Relaxed surfaces of Ti2ZnN (P63/mmc)

Miller indices refer to the conventional cell with roughly a = 3.0 Å, c = 13.4 Å. A slab's termination, or an adsorbate's site, needn't be the most stable one. Unless it was free, the lattice is the bulk crystal's, which may come from another functional.

A (0001) slab with Zn beyond the crystal's formula (N2Ti4Zn3), relaxed in r2SCAN:
9
Lattice="3.0049 0 0 -1.5025 2.6023 0 0 0 28.0026" pbc="T T F"
Zn 1.502 0.867 7.391
Ti 0 1.735 9.51
N 0 0 10.656
Ti 1.502 0.867 11.787
Zn 0 1.735 14.001
Ti 1.502 0.867 16.215
N 0 0 17.346
Ti 0 1.735 18.493
Zn 1.502 0.867 20.612
